Relaxed structures from a DFT study of CH3C adsorbed on Al/Rh-terminated RhAl(110)

They can include metastable forms and reference structures, such as a clean host or a free molecule. Learned potentials proposed many of the starting structures, and made any amorphous part.

A slab (Al32C2H3Rh32), relaxed in rev-vdW-DF2 with the first 32 atoms held:
69
Lattice="10.3569 0 0 -3.4523 9.7646 0 0 0 22.5" pbc="T T F"
Rh 0.863 1.221 6
Al 3.452 1.221 6
Rh 6.042 1.221 6
Al 8.631 1.221 6
Al 0 3.662 6
Rh 2.589 3.662 6
Al 5.178 3.662 6
Rh 7.768 3.662 6
Rh -0.863 6.103 6
Al 1.726 6.103 6
Rh 4.315 6.103 6
Al 6.905 6.103 6
Al -1.726 8.544 6
Rh 0.863 8.544 6
Al 3.452 8.544 6
Rh 6.042 8.544 6
Al 0 0 8.114
Rh 2.589 0 8.114
Al 5.178 0 8.114
Rh 7.768 0 8.114
Rh -0.863 2.441 8.114
Al 1.726 2.441 8.114
Rh 4.315 2.441 8.114
Al 6.905 2.441 8.114
Al -1.726 4.882 8.114
Rh 0.863 4.882 8.114
Al 3.452 4.882 8.114
Rh 6.042 4.882 8.114
Rh -2.589 7.324 8.114
Al 0 7.324 8.114
Rh 2.589 7.324 8.114
Al 5.179 7.324 8.114
Rh 0.882 1.201 10.204
Al 3.453 1.22 10.242
Rh 6.024 1.24 10.202
Al 8.631 1.221 10.242
Al -0.004 3.665 10.247
Rh 2.614 3.651 10.205
Al 5.19 3.678 10.23
Rh 7.761 3.667 10.187
Rh -0.87 6.108 10.187
Al 1.726 6.103 10.242
Rh 4.322 6.098 10.186
Al -1.738 8.527 10.23
Al 3.457 8.541 10.245
Rh 6.048 8.539 10.186
Rh 0.839 8.554 10.202
Al 6.904 6.103 10.261
Rh 7.791 -0.001 12.245
Rh 9.467 2.442 12.246
Rh 0.853 4.907 12.246
Rh 2.598 7.302 12.245
Rh 6.014 4.844 12.261
Rh -2.563 7.362 12.261
Rh 2.65 0.088 12.377
Rh 4.252 2.354 12.379
Al 1.624 2.514 12.428
Al 8.626 4.886 12.423
Al 5.182 7.321 12.424
Al 1.824 9.695 12.418
Al 0.013 0.02 12.477
Al 6.886 2.419 12.481
Al 3.438 4.864 12.477
Al 0.015 7.349 12.481
C 3.433 1.234 13.765
C 3.448 1.223 15.243
H 4.256 0.544 15.579
H 2.504 0.831 15.657
H 3.658 2.22 15.662

A slab (Al32C2H3Rh32), relaxed in rev-vdW-DF2 with the first 32 atoms held:
69
Lattice="10.3569 0 0 -3.4523 9.7646 0 0 0 22.5" pbc="T T F"
Rh 0.863 1.221 6
Al 3.452 1.221 6
Rh 6.042 1.221 6
Al 8.631 1.221 6
Al 0 3.662 6
Rh 2.589 3.662 6
Al 5.178 3.662 6
Rh 7.768 3.662 6
Rh -0.863 6.103 6
Al 1.726 6.103 6
Rh 4.315 6.103 6
Al 6.905 6.103 6
Al -1.726 8.544 6
Rh 0.863 8.544 6
Al 3.452 8.544 6
Rh 6.042 8.544 6
Al 0 0 8.114
Rh 2.589 0 8.114
Al 5.178 0 8.114
Rh 7.768 0 8.114
Rh -0.863 2.441 8.114
Al 1.726 2.441 8.114
Rh 4.315 2.441 8.114
Al 6.905 2.441 8.114
Al -1.726 4.882 8.114
Rh 0.863 4.882 8.114
Al 3.452 4.882 8.114
Rh 6.042 4.882 8.114
Rh -2.589 7.324 8.114
Al 0 7.324 8.114
Rh 2.589 7.324 8.114
Al 5.179 7.324 8.114
Rh 0.856 1.225 10.186
Al 3.448 1.224 10.245
Rh 6.066 1.21 10.202
Al 8.642 1.237 10.23
Rh 2.583 3.666 10.186
Al 5.179 3.662 10.242
Rh 7.775 3.657 10.187
Rh -0.856 6.098 10.187
Al 1.714 6.087 10.23
Rh 4.291 6.114 10.204
Al 6.909 6.1 10.246
Al -1.726 8.544 10.242
Rh 0.881 8.524 10.202
Al 3.452 8.544 10.242
Rh 6.023 8.563 10.204
Al 0 3.662 10.261
Rh 2.566 0.001 12.245
Rh 4.307 2.463 12.245
Rh 6.052 4.858 12.246
Rh -2.563 7.322 12.246
Rh 9.468 2.403 12.261
Rh 0.891 4.92 12.261
Al 5.08 0.07 12.418
Al 1.723 2.444 12.424
Al -1.721 4.879 12.423
Al 5.281 7.251 12.428
Rh 2.652 7.41 12.378
Rh 4.254 9.676 12.378
Al 6.89 2.416 12.481
Al 3.467 4.901 12.477
Al 0.019 7.346 12.481
Al 6.891 9.744 12.477
C 3.468 8.533 13.765
C 3.451 8.544 15.243
H 2.603 9.173 15.576
H 3.296 7.537 15.662
H 4.369 8.989 15.66

A slab (Al32C2H3Rh32), relaxed in rev-vdW-DF2 with the first 32 atoms held:
69
Lattice="10.3569 0 0 -3.4523 9.7646 0 0 0 22.5" pbc="T T F"
Rh 0.863 1.221 6
Al 3.452 1.221 6
Rh 6.042 1.221 6
Al 8.631 1.221 6
Al 0 3.662 6
Rh 2.589 3.662 6
Al 5.178 3.662 6
Rh 7.768 3.662 6
Rh -0.863 6.103 6
Al 1.726 6.103 6
Rh 4.315 6.103 6
Al 6.905 6.103 6
Al -1.726 8.544 6
Rh 0.863 8.544 6
Al 3.452 8.544 6
Rh 6.042 8.544 6
Al 0 0 8.114
Rh 2.589 0 8.114
Al 5.178 0 8.114
Rh 7.768 0 8.114
Rh -0.863 2.441 8.114
Al 1.726 2.441 8.114
Rh 4.315 2.441 8.114
Al 6.905 2.441 8.114
Al -1.726 4.882 8.114
Rh 0.863 4.882 8.114
Al 3.452 4.882 8.114
Rh 6.042 4.882 8.114
Rh -2.589 7.324 8.114
Al 0 7.324 8.114
Rh 2.589 7.324 8.114
Al 5.179 7.324 8.114
Rh 0.86 1.216 10.192
Rh 6.017 1.238 10.211
Al 8.621 1.218 10.239
Rh 2.589 3.661 10.16
Rh 7.768 3.662 10.183
Rh -0.838 6.085 10.211
Rh 4.319 6.108 10.19
Al 6.914 6.105 10.239
Al -1.725 8.534 10.239
Rh 0.863 8.544 10.183
Rh 6.042 8.544 10.189
Al 3.452 8.554 10.239
Al 3.445 1.228 10.264
Al 0.01 3.657 10.264
Al 5.17 3.666 10.262
Al 1.733 6.096 10.262
Rh 7.75 0.012 12.248
Rh 9.448 2.428 12.243
Rh 6.086 4.895 12.244
Rh -2.572 7.311 12.249
Rh 2.587 7.369 12.243
Rh -0.859 9.716 12.244
Rh 4.256 2.488 12.292
Rh 0.929 4.84 12.293
Al 5.164 0.037 12.437
Al 1.617 2.285 12.437
Al 6.864 2.443 12.44
Al -1.685 4.88 12.438
Al 3.558 5.031 12.425
Al 0.016 7.285 12.44
Al 5.2 7.353 12.441
Al 6.883 9.733 12.44
C 2.584 3.66 13.483
C 2.595 3.68 15.006
H 3.154 2.818 15.405
H 1.572 3.627 15.414
H 3.062 4.591 15.414
